Relaxed surfaces of FeO (P42/mmc)

Miller indices refer to the conventional cell with roughly a = 3.0 Å, c = 5.4 Å. A slab's termination, or an adsorbate's site, needn't be the most stable one. Unless it was free, the lattice is the bulk crystal's, which may come from another functional.

A (101) slab (8 Fe and 8 O atoms, net moment 0.3 μB), relaxed in r2SCAN:
16
Lattice="2.9401 0 0 0 6.0665 0 0 0 23.1411" pbc="T T F"
O 0 3.447 7.223
Fe 1.47 4.624 7.671
Fe 0 1.725 7.817
O 0 5.905 8.234
O 0 2.015 9.783
Fe 0 0.124 10.237
Fe 1.47 3.144 10.451
O 0 4.389 10.933
O 0 0.62 12.208
Fe 1.47 1.865 12.69
Fe 0 4.884 12.904
O 0 2.993 13.358
O 0 5.17 14.907
Fe 0 3.283 15.324
Fe 1.47 0.384 15.47
O 0 1.561 15.918

A (201) slab (32 Fe and 32 O atoms, net moment 0.2 μB), relaxed in r2SCAN:
64
Lattice="5.8802 0 0 0 11.0126 0 0 0 25.4736" pbc="T T F"
O 0.114 8.83 7.443
O 2.975 8.829 7.446
Fe 1.546 10.194 7.682
Fe 4.484 9.91 7.907
O 0.012 0.368 8.065
O 3.081 0.37 8.061
Fe 4.49 1.789 8.064
Fe 0.328 7.391 8.499
Fe 2.759 7.393 8.507
O 0.01 3.098 8.725
O 3.099 3.097 8.73
Fe 1.558 4.286 8.904
Fe 4.498 4.464 9.094
O 0.136 5.688 9.312
O 2.994 5.692 9.309
Fe 0.215 1.365 9.8
Fe 2.882 1.368 9.799
O 0.093 8.166 10.326
O 2.963 8.173 10.338
Fe 4.474 9.472 10.466
Fe 1.531 9.417 10.806
O 0.085 10.733 10.917
O 2.987 10.741 10.915
Fe 0.053 6.468 11.242
Fe 3.015 6.478 11.256
O 0.116 2.261 11.564
O 2.98 2.274 11.568
Fe 1.532 3.548 11.936
Fe 4.47 3.515 12.006
O 0.072 4.831 12.254
O 2.955 4.848 12.265
Fe 0.073 0.61 12.661
Fe 3.013 0.611 12.661
O 0.015 7.386 13.056
O 3.012 7.402 13.068
Fe 1.53 8.719 13.315
Fe 4.472 8.685 13.385
O 0.04 9.96 13.754
O 3.056 9.973 13.758
Fe 0.075 5.755 14.066
Fe 2.993 5.765 14.08
O 0.047 1.493 14.407
O 3.026 1.501 14.405
Fe 4.472 2.816 14.516
Fe 1.533 2.762 14.856
O 0.023 4.061 14.983
O 3.033 4.067 14.996
Fe 3.155 10.868 15.522
Fe 5.822 10.866 15.522
O 0.053 6.541 16.013
O 3.077 6.546 16.01
Fe 1.558 7.77 16.227
Fe 4.498 7.948 16.417
O 0.159 9.136 16.591
O 2.95 9.136 16.596
Fe 3.268 4.843 16.823
Fe 5.699 4.84 16.815
O 0.141 0.851 17.26
O 2.952 0.852 17.257
Fe 1.55 10.445 17.258
Fe 1.544 2.323 17.415
Fe 4.486 2.04 17.64
O 0.035 3.405 17.876
O 3.054 3.404 17.879

A (112) slab (14 Fe and 14 O atoms), relaxed in r2SCAN:
28
Lattice="4.1579 0 0 0 6.7414 0 0 0 23.9586" pbc="T T F"
O 0.236 1.053 7.166
O 1.841 4.424 7.163
Fe 1.147 2.703 7.258
Fe 0.929 6.073 7.261
Fe 2.989 1.548 8.557
Fe 3.246 4.918 8.557
O 4.01 3.149 8.78
O 2.225 6.517 8.781
O 2.001 1.879 10.308
O 0.072 5.249 10.32
Fe 1.194 0.102 10.447
Fe 0.881 3.469 10.447
O 0.073 0.577 11.976
Fe 3.118 2.254 11.979
O 2.006 3.931 11.982
Fe 3.118 5.624 11.979
Fe 1.197 1.038 13.511
Fe 0.885 4.405 13.512
O 2.007 6 13.639
O 0.078 2.628 13.65
O 2.227 1.359 15.179
O 4.012 4.732 15.177
Fe 3.248 2.959 15.401
Fe 2.991 6.33 15.401
Fe 0.932 1.804 16.701
Fe 1.15 5.176 16.697
O 0.238 0.083 16.795
O 1.843 3.454 16.793

A (100) slab (16 Fe and 16 O atoms, net moment 1 μB), relaxed in r2SCAN:
32
Lattice="2.9401 0 0 0 10.6129 0 0 0 25.9004" pbc="T T F"
O 0 4.008 7.246
O 0 6.605 7.246
Fe 1.47 5.306 7.262
Fe 0 2.785 8.563
Fe 0 7.828 8.563
Fe 1.47 0 9.784
O 0 1.338 9.853
O 0 9.275 9.853
O 0 3.992 10.157
Fe 1.47 5.306 10.196
O 0 6.621 10.157
Fe 0 2.589 11.474
Fe 0 8.024 11.474
O 0 1.324 12.93
Fe 1.47 5.306 12.87
O 0 9.289 12.93
Fe 1.47 0 13.03
O 0 3.982 12.971
O 0 6.631 12.971
Fe 0 2.718 14.427
Fe 0 7.895 14.427
Fe 1.47 0 15.705
O 0 1.314 15.743
O 0 9.299 15.743
O 0 3.968 16.048
O 0 6.644 16.048
Fe 1.47 5.306 16.117
Fe 0 2.522 17.337
Fe 0 8.091 17.337
Fe 1.47 0 18.639
O 0 1.298 18.654
O 0 9.315 18.654
